Relaxed point defects in MgIrSb (F-43m)

Each is one defect in a periodic cell, named by the atoms that it adds and removes. Nearby atoms may have rearranged, and its site needn't be the most stable one. Unless it was free, the lattice is the bulk crystal's, which may come from another functional.

One Mg vacancy (Ir16Mg15Sb16), relaxed in r2SCAN:
47
Lattice="-6.2174 6.2174 -6.2174 6.2174 6.2174 -6.2174 6.2174 -6.2174 -6.2174" pbc="T T T"
Mg 3.083 3.083 -12.464
Sb 6.217 3.109 -12.435
Sb 3.109 6.217 -12.435
Ir 1.476 1.476 -10.958
Ir 4.632 4.632 -10.898
Ir 7.754 1.585 -10.85
Ir 1.585 7.754 -10.85
Mg 3.083 -0.029 -9.352
Mg 9.352 0.029 -9.352
Sb 3.042 3.042 -9.393
Mg -0.029 3.083 -9.352
Mg 0.029 9.352 -9.352
Sb 0 0 -9.291
Sb 6.217 0 -9.326
Mg 6.188 3.134 -9.301
Sb 0 6.217 -9.326
Mg 3.134 6.188 -9.301
Ir 1.585 -1.585 -7.754
Ir 7.802 -1.537 -7.802
Ir 4.632 1.537 -7.802
Ir -1.585 1.585 -7.754
Ir 1.537 4.632 -7.802
Ir -1.537 7.802 -7.802
Mg 3.134 -3.134 -6.188
Sb 6.217 -3.073 -6.217
Mg 0 0 -6.217
Sb 3.109 0 -6.217
Mg 6.217 0 -6.217
Mg -3.134 3.134 -6.188
Sb 0 3.109 -6.217
Mg 3.134 3.134 -6.247
Sb 6.217 3.073 -6.217
Sb -3.073 6.217 -6.217
Mg 0 6.217 -6.217
Sb 3.073 6.217 -6.217
Ir 1.585 1.585 -4.681
Ir 4.741 4.741 -4.741
Ir 4.632 -1.537 -4.632
Ir -1.537 4.632 -4.632
Sb 3.176 3.176 -3.176
Sb 0 0 -3.144
Mg 3.083 0.029 -3.083
Mg 0.029 3.083 -3.083
Sb 3.042 -3.042 -3.042
Sb -3.042 3.042 -3.042
Ir 1.476 -1.476 -1.476
Ir -1.476 1.476 -1.476
